Relaxed structures from a DFT study of these cases:
- a 2-atom Cu cluster on bare monoclinic ZrO2(-111)
- a single Cu adatom on bare monoclinic ZrO2(-111)
- a 3-atom Cu cluster on bare monoclinic ZrO2(-111)
- a 4-atom Cu cluster on bare monoclinic ZrO2(-111)
- a 5-atom Cu cluster on bare monoclinic ZrO2(-111)
- a 6-atom Cu cluster on bare monoclinic ZrO2(-111)

They can include metastable forms and reference structures, such as a clean host or a free molecule. Learned potentials proposed many of the starting structures, and made any amorphous part.

A slab (Cu5O72Zr36, net moment 1 μB), relaxed in rev-vdW-DF2 with the first 36 atoms held:
113
Lattice="11.9703 0 0 -4.9808 11.1149 0 0 0 27.3" pbc="T T F"
O 8.003 3.232 2
O 2.352 6.937 2
O -3.298 10.642 2
O 10.682 0.442 2.446
O 5.032 4.147 2.446
O -0.619 7.852 2.446
O 4.436 0.532 2.537
O -1.214 4.237 2.537
O 5.106 7.942 2.537
O 8.232 0.659 2.926
Zr 9.528 2.347 2.899
O 2.582 4.364 2.926
Zr 3.877 6.052 2.899
O -3.069 8.069 2.926
Zr -1.773 9.757 2.899
O 1.8 2.027 3.142
O 8.12 5.732 3.142
O 2.47 9.437 3.142
Zr 3.832 2.599 3.155
Zr -1.819 6.304 3.155
Zr 4.501 10.009 3.155
Zr 6.307 0.128 3.431
Zr 0.589 0.353 3.428
Zr 0.657 3.833 3.431
Zr 6.909 4.058 3.428
Zr 6.976 7.538 3.431
Zr 1.258 7.762 3.428
O 5.876 2.143 3.948
O 0.226 5.848 3.948
O 6.546 9.553 3.948
O -0.562 2.257 4.149
O 5.758 5.962 4.149
O 0.108 9.667 4.149
O 8.593 3.098 4.498
O 2.943 6.803 4.498
O -2.708 10.508 4.498
O 3.773 2.973 5.137
O 4.442 10.379 5.148
O -1.879 6.658 5.151
O 6.699 0.208 5.524
O 1.042 3.925 5.517
O 7.367 7.624 5.519
O 6.559 4.011 5.748
O 0.24 0.301 5.754
O 0.914 7.715 5.75
Zr 5.545 2.073 6.076
Zr -0.117 5.764 6.06
Zr 6.204 9.48 6.051
O 4.251 0.462 6.207
O -1.407 4.176 6.227
O 4.907 7.882 6.183
Zr -0.266 2.302 6.317
Zr 6.04 5.998 6.299
Zr 0.394 9.709 6.298
Zr 8.603 3.579 6.545
Zr 2.96 7.309 6.512
Zr -2.688 11.014 6.522
O 9.754 1.722 6.626
O 4.092 5.438 6.642
O -1.563 9.124 6.609
Zr 8.446 0.154 6.796
Zr 2.805 3.821 6.775
Zr -2.849 7.539 6.771
O 1.789 1.887 7.081
O 8.1 5.589 7.093
O 2.446 9.307 7.107
O 7.307 1.98 7.311
O 1.637 5.683 7.324
O -4.008 9.382 7.324
O 4.502 2.905 7.658
O -1.08 6.648 7.704
O 5.227 10.32 7.69
O -0.213 2.818 8.337
O 6.097 6.604 8.314
O 0.393 10.166 8.348
O 8.94 3.67 8.722
O 3.243 7.364 8.661
O -2.367 11.037 8.666
O 8.111 0.077 8.903
O 2.478 3.768 8.909
O -3.181 7.445 8.89
O 6.459 3.92 9.276
Zr 7.764 5.517 9.319
Zr 2.123 9.246 9.348
Zr 1.433 1.838 9.403
Zr 2.021 5.782 9.402
Zr -3.61 9.464 9.405
Zr 7.669 2.102 9.526
O 0.26 0.14 9.68
O 5.705 1.531 9.722
Zr 4.492 3.306 9.687
Zr -1.136 7.033 9.691
O 0.893 7.614 9.708
Zr 5.21 10.676 9.672
Zr 5.087 7.28 9.897
Zr -0.563 10.989 9.912
Zr -1.152 3.566 9.99
O 0.106 5.281 9.962
O 6.457 8.915 9.976
O 9.841 1.589 10.112
O 3.887 5.427 10.309
O -1.738 9.076 10.316
O 3.307 1.719 10.404
O 3.965 9.119 10.377
O -2.369 5.516 10.496
O 0.405 2.685 10.859
O 6.593 6.313 10.861
O 1.033 10.117 10.888
Cu 8.625 4.16 11.82
Cu 7.122 0.235 11.864
Cu 8.984 1.692 11.912
Cu 6.269 4.719 11.889
Cu 6.885 2.556 12.401

A slab (Cu5O72Zr36, net moment 1 μB), relaxed in PBEsol with the first 36 atoms held:
113
Lattice="11.9703 0 0 -4.9808 11.1149 0 0 0 27.3" pbc="T T F"
O 8.003 3.232 2
O 2.352 6.937 2
O -3.298 10.642 2
O 10.682 0.442 2.446
O 5.032 4.147 2.446
O -0.619 7.852 2.446
O 4.436 0.532 2.537
O -1.214 4.237 2.537
O 5.106 7.942 2.537
O 8.232 0.659 2.926
Zr 9.528 2.347 2.899
O 2.582 4.364 2.926
Zr 3.877 6.052 2.899
O -3.069 8.069 2.926
Zr -1.773 9.757 2.899
O 1.8 2.027 3.142
O 8.12 5.732 3.142
O 2.47 9.437 3.142
Zr 3.832 2.599 3.155
Zr -1.819 6.304 3.155
Zr 4.501 10.009 3.155
Zr 6.307 0.128 3.431
Zr 0.589 0.353 3.428
Zr 0.657 3.833 3.431
Zr 6.909 4.058 3.428
Zr 6.976 7.538 3.431
Zr 1.258 7.762 3.428
O 5.876 2.143 3.948
O 0.226 5.848 3.948
O 6.546 9.553 3.948
O -0.562 2.257 4.149
O 5.758 5.962 4.149
O 0.108 9.667 4.149
O 8.593 3.098 4.498
O 2.943 6.803 4.498
O -2.708 10.508 4.498
O 3.769 2.968 5.118
O -1.872 6.658 5.132
O 4.444 10.376 5.136
O 6.689 0.192 5.504
O 1.035 3.923 5.5
O 7.361 7.622 5.505
O 0.244 0.305 5.726
O 6.563 4.013 5.722
O 0.925 7.721 5.727
Zr -0.117 5.76 6.035
Zr 6.199 9.477 6.034
Zr 5.542 2.066 6.051
O 4.25 0.462 6.192
O -1.407 4.178 6.209
O 4.911 7.884 6.159
Zr -0.268 2.301 6.278
Zr 6.044 5.991 6.278
Zr 0.394 9.706 6.274
Zr 8.599 3.573 6.522
Zr 2.968 7.316 6.49
Zr -2.69 11.023 6.497
O 9.763 1.725 6.606
O 4.097 5.446 6.619
O -1.567 9.135 6.579
Zr 2.808 3.831 6.745
Zr -2.847 7.553 6.735
Zr 8.449 0.164 6.766
O 1.771 1.895 7.06
O 8.118 5.583 7.056
O 2.453 9.314 7.091
O 7.313 1.967 7.235
O 1.651 5.691 7.281
O -4.004 9.394 7.28
O 4.482 2.91 7.604
O -1.075 6.668 7.646
O 5.232 10.339 7.662
O -0.218 2.855 8.292
O 6.126 6.638 8.265
O 0.403 10.16 8.304
O 3.264 7.373 8.627
O -2.387 11.043 8.629
O 8.928 3.619 8.706
O -3.187 7.46 8.828
O 8.144 0.109 8.87
O 2.484 3.776 8.864
O 6.46 3.923 9.102
Zr 7.804 5.509 9.252
Zr 2.047 5.792 9.344
Zr 2.134 9.243 9.293
Zr -3.617 9.468 9.348
Zr 1.439 1.853 9.355
Zr 7.623 2.103 9.478
O 0.242 0.159 9.616
O 5.68 1.51 9.6
Zr 4.511 3.314 9.624
Zr -1.13 7.04 9.614
O 0.918 7.616 9.633
Zr 5.214 10.694 9.636
Zr 5.122 7.265 9.841
Zr -0.58 10.993 9.834
Zr -1.131 3.609 9.887
O 0.141 5.295 9.9
O 6.459 8.933 9.949
O 3.917 5.429 10.22
O -1.748 9.076 10.231
O 3.308 1.728 10.324
O 9.788 1.659 10.254
O -2.314 5.494 10.289
O 3.985 9.133 10.296
O 0.391 2.701 10.781
O 6.619 6.245 10.786
O 0.985 10.086 10.818
Cu 6.411 4.517 11.564
Cu 6.989 0.048 11.916
Cu 8.892 1.361 11.874
Cu 6.81 2.403 12.213
Cu 7.807 1.027 13.899

A slab (Cu5O72Zr36, net moment 1 μB), relaxed in rev-vdW-DF2 with the first 36 atoms held:
113
Lattice="11.9703 0 0 -4.9808 11.1149 0 0 0 27.3" pbc="T T F"
O 8.003 3.232 2
O 2.352 6.937 2
O -3.298 10.642 2
O 10.682 0.442 2.446
O 5.032 4.147 2.446
O -0.619 7.852 2.446
O 4.436 0.532 2.537
O -1.214 4.237 2.537
O 5.106 7.942 2.537
O 8.232 0.659 2.926
Zr 9.528 2.347 2.899
O 2.582 4.364 2.926
Zr 3.877 6.052 2.899
O -3.069 8.069 2.926
Zr -1.773 9.757 2.899
O 1.8 2.027 3.142
O 8.12 5.732 3.142
O 2.47 9.437 3.142
Zr 3.832 2.599 3.155
Zr -1.819 6.304 3.155
Zr 4.501 10.009 3.155
Zr 6.307 0.128 3.431
Zr 0.589 0.353 3.428
Zr 0.657 3.833 3.431
Zr 6.909 4.058 3.428
Zr 6.976 7.538 3.431
Zr 1.258 7.762 3.428
O 5.876 2.143 3.948
O 0.226 5.848 3.948
O 6.546 9.553 3.948
O -0.562 2.257 4.149
O 5.758 5.962 4.149
O 0.108 9.667 4.149
O 8.593 3.098 4.498
O 2.943 6.803 4.498
O -2.708 10.508 4.498
O 3.768 2.977 5.133
O -1.874 6.664 5.148
O 4.444 10.388 5.151
O 6.696 0.196 5.519
O 1.043 3.927 5.515
O 7.37 7.625 5.52
O 0.24 0.304 5.749
O 6.561 4.014 5.746
O 0.921 7.72 5.75
Zr 5.543 2.071 6.074
Zr -0.115 5.766 6.059
Zr 6.202 9.482 6.056
O 4.247 0.462 6.204
O -1.409 4.178 6.225
O 4.909 7.885 6.17
Zr -0.266 2.305 6.304
Zr 6.045 5.996 6.303
Zr 0.394 9.709 6.298
Zr 8.598 3.571 6.546
Zr 2.967 7.313 6.511
Zr -2.691 11.019 6.52
O 9.766 1.722 6.643
O -1.567 9.131 6.606
O 4.1 5.443 6.651
Zr 8.447 0.156 6.795
Zr 2.809 3.823 6.775
Zr -2.848 7.545 6.766
O 1.773 1.894 7.088
O 8.118 5.583 7.09
O 2.456 9.314 7.116
O 7.307 1.965 7.275
O 1.645 5.687 7.322
O -4.011 9.391 7.321
O 4.484 2.895 7.649
O -1.072 6.654 7.696
O 5.229 10.319 7.707
O -0.215 2.867 8.335
O 6.12 6.645 8.307
O 0.399 10.158 8.345
O 8.936 3.622 8.745
O 3.272 7.375 8.661
O -2.375 11.044 8.666
O 8.142 0.106 8.921
O 2.489 3.774 8.914
O -3.184 7.46 8.877
O 6.458 3.926 9.165
Zr 7.801 5.512 9.309
Zr 2.134 9.245 9.341
Zr 1.444 1.858 9.411
Zr 2.046 5.792 9.397
Zr -3.617 9.469 9.403
Zr 7.629 2.1 9.537
O 0.238 0.166 9.647
O 5.684 1.51 9.671
Zr 4.513 3.315 9.686
Zr -1.132 7.037 9.679
O 0.915 7.618 9.69
Zr 5.212 10.694 9.692
Zr -1.136 3.604 9.95
Zr 5.119 7.266 9.905
Zr -0.58 10.988 9.9
O 0.143 5.291 9.972
O 6.462 8.935 10.023
O 9.778 1.659 10.316
O 3.912 5.434 10.296
O -1.753 9.079 10.311
O 3.306 1.723 10.408
O -2.323 5.491 10.374
O 3.977 9.131 10.374
O 0.394 2.693 10.852
O 6.627 6.248 10.851
O 0.999 10.088 10.882
Cu 6.423 4.531 11.714
Cu 8.926 1.348 11.987
Cu 7.008 0.006 12.053
Cu 6.817 2.388 12.324
Cu 7.858 1.005 14.05

A slab (Cu6O72Zr36), relaxed in r2SCAN+rVV10 with the first 36 atoms held:
114
Lattice="11.9703 0 0 -4.9808 11.1149 0 0 0 27.3" pbc="T T F"
O 8.003 3.232 2
O 2.352 6.937 2
O -3.298 10.642 2
O 10.682 0.442 2.446
O 5.032 4.147 2.446
O -0.619 7.852 2.446
O 4.436 0.532 2.537
O -1.214 4.237 2.537
O 5.106 7.942 2.537
O 8.232 0.659 2.926
Zr 9.528 2.347 2.899
O 2.582 4.364 2.926
Zr 3.877 6.052 2.899
O -3.069 8.069 2.926
Zr -1.773 9.757 2.899
O 1.8 2.027 3.142
O 8.12 5.732 3.142
O 2.47 9.437 3.142
Zr 3.832 2.599 3.155
Zr -1.819 6.304 3.155
Zr 4.501 10.009 3.155
Zr 6.307 0.128 3.431
Zr 0.589 0.353 3.428
Zr 0.657 3.833 3.431
Zr 6.909 4.058 3.428
Zr 6.976 7.538 3.431
Zr 1.258 7.762 3.428
O 5.876 2.143 3.948
O 0.226 5.848 3.948
O 6.546 9.553 3.948
O -0.562 2.257 4.149
O 5.758 5.962 4.149
O 0.108 9.667 4.149
O 8.593 3.098 4.498
O 2.943 6.803 4.498
O -2.708 10.508 4.498
O 3.771 2.962 5.127
O -1.878 6.65 5.141
O 4.444 10.373 5.139
O 6.695 0.204 5.516
O 1.039 3.922 5.509
O 7.365 7.62 5.511
O 0.244 0.303 5.74
O 6.563 4.014 5.735
O 0.917 7.716 5.735
Zr -0.113 5.767 6.05
Zr 6.209 9.483 6.041
Zr 5.548 2.076 6.066
O 4.261 0.463 6.221
O -1.397 4.178 6.23
O 4.919 7.883 6.187
Zr -0.268 2.298 6.304
Zr 6.035 5.994 6.285
Zr 0.392 9.702 6.286
Zr 8.614 3.581 6.528
Zr 2.968 7.316 6.498
Zr -2.681 11.019 6.509
O 9.751 1.724 6.601
O 4.087 5.445 6.614
O -1.572 9.128 6.576
Zr 8.447 0.153 6.776
Zr 2.805 3.824 6.757
Zr -2.847 7.543 6.751
O 1.788 1.889 7.067
O 8.099 5.586 7.082
O 2.447 9.309 7.088
O 7.315 1.987 7.285
O 1.642 5.688 7.299
O -4.004 9.39 7.3
O 4.512 2.94 7.623
O -1.074 6.67 7.676
O 5.233 10.334 7.666
O -0.224 2.788 8.323
O 6.093 6.56 8.306
O 0.381 10.108 8.333
O 3.238 7.367 8.636
O -2.377 11.043 8.649
O 8.928 3.669 8.702
O 8.11 0.064 8.87
O 2.473 3.76 8.883
O -3.184 7.448 8.855
Zr 7.774 5.514 9.295
Zr 2.124 9.243 9.328
Zr 1.42 1.836 9.379
O 6.468 3.9 9.359
Zr 2.012 5.784 9.368
Zr -3.611 9.463 9.376
Zr 7.657 2.091 9.488
O 5.677 1.509 9.602
Zr 5.211 10.664 9.644
O 0.263 0.128 9.686
Zr 4.484 3.298 9.659
Zr -1.13 7.045 9.656
O 0.91 7.602 9.73
O 0.087 5.271 9.878
Zr 5.085 7.261 9.874
O 6.455 8.893 9.918
Zr -0.556 10.983 9.876
Zr -1.163 3.563 9.963
O 9.847 1.573 10.072
O 3.875 5.442 10.255
O -1.74 9.076 10.281
O 3.973 9.114 10.343
O 3.296 1.716 10.401
O -2.364 5.551 10.454
O 0.397 2.693 10.828
O 6.59 6.278 10.846
O 1.05 10.153 10.849
Cu 7.083 0.37 11.761
Cu 8.99 1.833 11.807
Cu 8.659 4.251 11.809
Cu 6.179 4.725 11.869
Cu 7.011 2.63 12.474
Cu 4.741 2.969 12.487

A slab (Cu6O72Zr36), relaxed in r2SCAN+rVV10 with the first 36 atoms held:
114
Lattice="11.9703 0 0 -4.9808 11.1149 0 0 0 27.3" pbc="T T F"
O 8.003 3.232 2
O 2.352 6.937 2
O -3.298 10.642 2
O 10.682 0.442 2.446
O 5.032 4.147 2.446
O -0.619 7.852 2.446
O 4.436 0.532 2.537
O -1.214 4.237 2.537
O 5.106 7.942 2.537
O 8.232 0.659 2.926
Zr 9.528 2.347 2.899
O 2.582 4.364 2.926
Zr 3.877 6.052 2.899
O -3.069 8.069 2.926
Zr -1.773 9.757 2.899
O 1.8 2.027 3.142
O 8.12 5.732 3.142
O 2.47 9.437 3.142
Zr 3.832 2.599 3.155
Zr -1.819 6.304 3.155
Zr 4.501 10.009 3.155
Zr 6.307 0.128 3.431
Zr 0.589 0.353 3.428
Zr 0.657 3.833 3.431
Zr 6.909 4.058 3.428
Zr 6.976 7.538 3.431
Zr 1.258 7.762 3.428
O 5.876 2.143 3.948
O 0.226 5.848 3.948
O 6.546 9.553 3.948
O -0.562 2.257 4.149
O 5.758 5.962 4.149
O 0.108 9.667 4.149
O 8.593 3.098 4.498
O 2.943 6.803 4.498
O -2.708 10.508 4.498
O 3.772 2.963 5.143
O -1.874 6.667 5.127
O 4.444 10.358 5.138
O 6.693 0.215 5.512
O 1.048 3.908 5.518
O 7.356 7.627 5.51
O 0.248 0.307 5.732
O 6.56 4.012 5.742
O 0.912 7.714 5.739
Zr 5.532 2.077 6.049
Zr 6.207 9.476 6.048
Zr -0.096 5.772 6.059
O 4.248 0.469 6.185
O -1.39 4.169 6.21
O 4.919 7.885 6.239
Zr -0.278 2.292 6.287
Zr 6.048 6.007 6.316
Zr 0.39 9.7 6.287
Zr 8.616 3.613 6.505
Zr 2.958 7.284 6.528
Zr -2.679 11.015 6.501
O 9.73 1.727 6.579
O 4.099 5.432 6.609
O -1.554 9.139 6.617
Zr 8.452 0.144 6.742
Zr -2.853 7.533 6.741
Zr 2.8 3.856 6.785
O 1.777 1.888 7.091
O 8.111 5.596 7.06
O 2.457 9.294 7.067
O 7.293 1.992 7.296
O 1.661 5.685 7.294
O -4.002 9.394 7.293
O -1.141 6.626 7.623
O 4.556 2.923 7.678
O 5.255 10.393 7.656
O -0.293 2.704 8.333
O 6.119 6.514 8.333
O 0.452 10.276 8.307
O 8.911 3.64 8.649
O -2.387 11.047 8.642
O 3.258 7.377 8.713
O 8.116 0.062 8.835
O 2.439 3.754 8.876
O -3.17 7.463 8.86
Zr 1.464 1.811 9.32
O 0.819 7.607 9.35
Zr 2.146 9.227 9.284
Zr 7.678 2.059 9.377
Zr 7.757 5.532 9.366
Zr -3.608 9.47 9.371
Zr 2.018 5.777 9.506
Zr -1.15 6.999 9.609
Zr 5.204 10.759 9.631
O 0.259 0.179 9.709
Zr 4.524 3.271 9.67
O 6.567 3.85 9.693
O 0.045 5.216 9.681
O 5.782 1.494 9.934
Zr -1.227 3.565 9.879
Zr 5.108 7.335 9.928
O 6.445 8.965 9.871
Zr -0.533 10.947 9.893
O 4.14 5.327 9.975
O 3.299 1.686 10.341
O 9.557 1.674 10.273
O -1.734 9.088 10.264
O 4.006 9.245 10.304
O -2.34 5.428 10.36
O 0.369 2.708 10.846
O 0.99 9.982 10.847
O 6.779 6.403 10.866
Cu 1.598 3.872 11.736
Cu 1.328 8.414 11.894
Cu 3.548 5.171 11.951
Cu 1.484 6.153 12.334
Cu 5.547 6.449 12.373
Cu 3.435 7.444 12.561

A slab (Cu6O72Zr36), relaxed in r2SCAN+rVV10 with the first 36 atoms held:
114
Lattice="11.9703 0 0 -4.9808 11.1149 0 0 0 27.3" pbc="T T F"
O 8.003 3.232 2
O 2.352 6.937 2
O -3.298 10.642 2
O 10.682 0.442 2.446
O 5.032 4.147 2.446
O -0.619 7.852 2.446
O 4.436 0.532 2.537
O -1.214 4.237 2.537
O 5.106 7.942 2.537
O 8.232 0.659 2.926
Zr 9.528 2.347 2.899
O 2.582 4.364 2.926
Zr 3.877 6.052 2.899
O -3.069 8.069 2.926
Zr -1.773 9.757 2.899
O 1.8 2.027 3.142
O 8.12 5.732 3.142
O 2.47 9.437 3.142
Zr 3.832 2.599 3.155
Zr -1.819 6.304 3.155
Zr 4.501 10.009 3.155
Zr 6.307 0.128 3.431
Zr 0.589 0.353 3.428
Zr 0.657 3.833 3.431
Zr 6.909 4.058 3.428
Zr 6.976 7.538 3.431
Zr 1.258 7.762 3.428
O 5.876 2.143 3.948
O 0.226 5.848 3.948
O 6.546 9.553 3.948
O -0.562 2.257 4.149
O 5.758 5.962 4.149
O 0.108 9.667 4.149
O 8.593 3.098 4.498
O 2.943 6.803 4.498
O -2.708 10.508 4.498
O 3.765 2.957 5.142
O -1.869 6.662 5.135
O 4.445 10.362 5.139
O 6.689 0.213 5.51
O 1.049 3.91 5.517
O 7.363 7.629 5.509
O 0.243 0.303 5.733
O 6.563 4.005 5.739
O 0.907 7.711 5.737
Zr 5.524 2.076 6.05
Zr -0.087 5.769 6.059
Zr 6.205 9.475 6.051
O 4.25 0.465 6.205
O -1.387 4.17 6.221
O 4.918 7.886 6.218
Zr -0.279 2.289 6.285
Zr 6.047 5.997 6.289
Zr 0.389 9.7 6.289
Zr 8.62 3.599 6.502
Zr 2.955 7.296 6.525
Zr -2.682 11.018 6.51
O 9.732 1.715 6.589
O 4.098 5.434 6.599
O -1.567 9.138 6.612
Zr -2.849 7.532 6.749
Zr 8.443 0.122 6.752
Zr 2.801 3.851 6.797
O 1.761 1.888 7.094
O 8.133 5.585 7.051
O 2.434 9.302 7.064
O 7.291 1.976 7.295
O 1.66 5.69 7.308
O -4.005 9.401 7.3
O 4.544 2.92 7.669
O -1.095 6.643 7.656
O 5.233 10.36 7.68
O -0.284 2.734 8.331
O 6.16 6.536 8.274
O 0.405 10.194 8.327
O 8.902 3.633 8.644
O 3.261 7.419 8.682
O -2.411 11.084 8.668
O 8.107 0.04 8.852
O 2.433 3.721 8.889
O -3.172 7.47 8.857
Zr 1.429 1.825 9.344
Zr 7.764 5.538 9.338
Zr 7.656 2.05 9.369
Zr 2.086 9.24 9.358
Zr -3.617 9.487 9.37
Zr 2.093 5.787 9.517
O 6.577 3.858 9.642
Zr -1.136 6.996 9.631
O 0.865 7.566 9.595
O 0.218 0.185 9.707
Zr 4.547 3.31 9.675
Zr 5.172 10.747 9.658
O 0.075 5.201 9.811
O 4.166 5.326 9.844
Zr 5.124 7.328 9.836
O 5.747 1.505 9.881
Zr -1.265 3.554 9.869
O 6.42 8.976 9.858
Zr -0.517 10.92 9.948
O 9.531 1.668 10.271
O -2.351 5.444 10.348
O -1.754 9.083 10.273
O 3.247 1.669 10.487
O 3.956 9.238 10.451
O 6.708 6.386 10.823
O 1.004 10.035 10.83
O 0.27 2.673 10.868
Cu 1.194 4.229 11.586
Cu 3.463 7.659 11.937
Cu 3.142 2.977 11.991
Cu 3.134 5.374 12.206
Cu 5.396 6.091 12.225
Cu 4.795 4.056 13.249

A slab (Cu6O72Zr36), relaxed in r2SCAN+rVV10 with the first 36 atoms held:
114
Lattice="11.9703 0 0 -4.9808 11.1149 0 0 0 27.3" pbc="T T F"
O 8.003 3.232 2
O 2.352 6.937 2
O -3.298 10.642 2
O 10.682 0.442 2.446
O 5.032 4.147 2.446
O -0.619 7.852 2.446
O 4.436 0.532 2.537
O -1.214 4.237 2.537
O 5.106 7.942 2.537
O 8.232 0.659 2.926
Zr 9.528 2.347 2.899
O 2.582 4.364 2.926
Zr 3.877 6.052 2.899
O -3.069 8.069 2.926
Zr -1.773 9.757 2.899
O 1.8 2.027 3.142
O 8.12 5.732 3.142
O 2.47 9.437 3.142
Zr 3.832 2.599 3.155
Zr -1.819 6.304 3.155
Zr 4.501 10.009 3.155
Zr 6.307 0.128 3.431
Zr 0.589 0.353 3.428
Zr 0.657 3.833 3.431
Zr 6.909 4.058 3.428
Zr 6.976 7.538 3.431
Zr 1.258 7.762 3.428
O 5.876 2.143 3.948
O 0.226 5.848 3.948
O 6.546 9.553 3.948
O -0.562 2.257 4.149
O 5.758 5.962 4.149
O 0.108 9.667 4.149
O 8.593 3.098 4.498
O 2.943 6.803 4.498
O -2.708 10.508 4.498
O 3.772 2.958 5.124
O -1.875 6.652 5.142
O 4.442 10.374 5.143
O 6.696 0.2 5.516
O 1.035 3.922 5.507
O 7.365 7.623 5.511
O 0.242 0.3 5.739
O 6.559 4.012 5.734
O 0.921 7.72 5.736
Zr 6.206 9.482 6.043
Zr 5.555 2.07 6.055
Zr -0.115 5.771 6.051
O 4.264 0.462 6.226
O -1.397 4.178 6.235
O 4.918 7.882 6.185
Zr -0.273 2.292 6.298
Zr 6.04 5.993 6.284
Zr 0.392 9.7 6.29
Zr 8.611 3.586 6.535
Zr 2.972 7.316 6.505
Zr -2.681 11.013 6.506
O 9.752 1.723 6.609
O 4.086 5.44 6.611
O -1.57 9.127 6.576
Zr 2.794 3.834 6.737
Zr 8.447 0.154 6.785
Zr -2.85 7.537 6.755
O 1.788 1.886 7.058
O 8.1 5.588 7.07
O 2.454 9.309 7.101
O 7.312 1.989 7.272
O 1.642 5.693 7.296
O -4.003 9.387 7.302
O 4.506 2.939 7.614
O -1.067 6.675 7.678
O 5.231 10.335 7.669
O -0.227 2.781 8.317
O 6.082 6.556 8.299
O 0.385 10.1 8.34
O 3.238 7.354 8.649
O -2.374 11.037 8.646
O 8.926 3.654 8.721
O 8.113 0.073 8.89
O 2.464 3.764 8.852
O -3.17 7.45 8.858
Zr 7.74 5.532 9.326
Zr 2.143 9.237 9.335
Zr 1.44 1.825 9.357
O 6.458 3.899 9.367
Zr 2.034 5.782 9.37
Zr -3.606 9.461 9.379
Zr 7.655 2.114 9.499
O 5.692 1.512 9.606
Zr 4.487 3.301 9.596
Zr 5.218 10.649 9.649
O 0.262 0.135 9.667
Zr -1.124 7.044 9.66
O 0.915 7.605 9.75
O 0.094 5.271 9.859
Zr 5.136 7.224 9.919
O 6.46 8.907 9.916
Zr -0.549 10.987 9.871
Zr -1.127 3.563 9.952
O 9.798 1.577 10.11
O 3.899 5.381 10.255
O -1.727 9.078 10.282
O 3.319 1.73 10.351
O 3.983 9.112 10.352
O -2.357 5.54 10.469
O 0.419 2.69 10.806
O 6.653 6.304 10.802
O 1.081 10.191 10.851
Cu 8.799 4.373 11.848
Cu 7.012 0.386 11.862
Cu 9.263 1.796 11.891
Cu 7.242 2.689 12.433
Cu 8.307 0.926 13.802
Cu 9.294 3.087 13.807

A slab (Cu6O72Zr36), relaxed in r2SCAN+rVV10 with the first 36 atoms held:
114
Lattice="11.9703 0 0 -4.9808 11.1149 0 0 0 27.3" pbc="T T F"
O 8.003 3.232 2
O 2.352 6.937 2
O -3.298 10.642 2
O 10.682 0.442 2.446
O 5.032 4.147 2.446
O -0.619 7.852 2.446
O 4.436 0.532 2.537
O -1.214 4.237 2.537
O 5.106 7.942 2.537
O 8.232 0.659 2.926
Zr 9.528 2.347 2.899
O 2.582 4.364 2.926
Zr 3.877 6.052 2.899
O -3.069 8.069 2.926
Zr -1.773 9.757 2.899
O 1.8 2.027 3.142
O 8.12 5.732 3.142
O 2.47 9.437 3.142
Zr 3.832 2.599 3.155
Zr -1.819 6.304 3.155
Zr 4.501 10.009 3.155
Zr 6.307 0.128 3.431
Zr 0.589 0.353 3.428
Zr 0.657 3.833 3.431
Zr 6.909 4.058 3.428
Zr 6.976 7.538 3.431
Zr 1.258 7.762 3.428
O 5.876 2.143 3.948
O 0.226 5.848 3.948
O 6.546 9.553 3.948
O -0.562 2.257 4.149
O 5.758 5.962 4.149
O 0.108 9.667 4.149
O 8.593 3.098 4.498
O 2.943 6.803 4.498
O -2.708 10.508 4.498
O 3.774 2.963 5.144
O -1.877 6.658 5.13
O 4.444 10.362 5.141
O 6.69 0.219 5.512
O 1.046 3.906 5.516
O 7.361 7.623 5.507
O 0.244 0.304 5.737
O 6.564 4.005 5.742
O 0.906 7.718 5.731
Zr 5.528 2.078 6.059
Zr -0.095 5.773 6.051
Zr 6.205 9.475 6.051
O 4.246 0.471 6.196
O -1.385 4.167 6.227
O 4.921 7.886 6.216
Zr -0.276 2.291 6.291
Zr 6.046 5.997 6.294
Zr 0.389 9.704 6.283
Zr 8.624 3.593 6.506
Zr 2.959 7.308 6.521
Zr -2.684 11.014 6.506
O 9.734 1.715 6.583
O 4.103 5.439 6.613
O -1.567 9.137 6.603
Zr -2.853 7.536 6.744
Zr 8.446 0.125 6.756
Zr 2.81 3.853 6.786
O 1.772 1.889 7.089
O 8.123 5.58 7.06
O 2.435 9.307 7.059
O 7.298 1.977 7.304
O 1.665 5.699 7.263
O -4.012 9.386 7.297
O -1.116 6.65 7.635
O 4.556 2.926 7.69
O 5.242 10.364 7.684
O -0.29 2.708 8.346
O 6.147 6.536 8.295
O 0.421 10.237 8.309
O -2.424 11.042 8.642
O 8.921 3.637 8.658
O 3.261 7.425 8.689
O 8.121 0.045 8.859
O 2.433 3.745 8.868
O -3.184 7.457 8.858
Zr 1.467 1.811 9.326
Zr 7.786 5.501 9.317
Zr 7.676 2.054 9.384
Zr 2.016 5.8 9.45
Zr 2.078 9.252 9.351
Zr -3.627 9.474 9.374
O 0.831 7.592 9.517
O 6.57 3.85 9.639
Zr -1.159 7.001 9.616
O 0.231 0.182 9.735
Zr 4.512 3.276 9.706
O 0.049 5.225 9.724
Zr 5.188 10.752 9.663
O 5.777 1.512 9.925
Zr -1.195 3.561 9.906
O 4.145 5.347 9.891
Zr 5.128 7.285 9.877
O 6.41 8.956 9.88
Zr -0.526 10.937 9.922
O 3.297 1.667 10.338
O 9.567 1.665 10.287
O -1.763 9.082 10.265
O -2.349 5.436 10.361
O 3.948 9.26 10.479
O 6.703 6.325 10.828
O 0.994 10.033 10.816
O 0.425 2.758 10.864
Cu 1.836 3.801 11.735
Cu 3.212 5.709 11.763
Cu 3.452 8.035 11.988
Cu 5.708 5.601 12.278
Cu 4.019 4.041 13.042
Cu 4.119 6.469 13.706
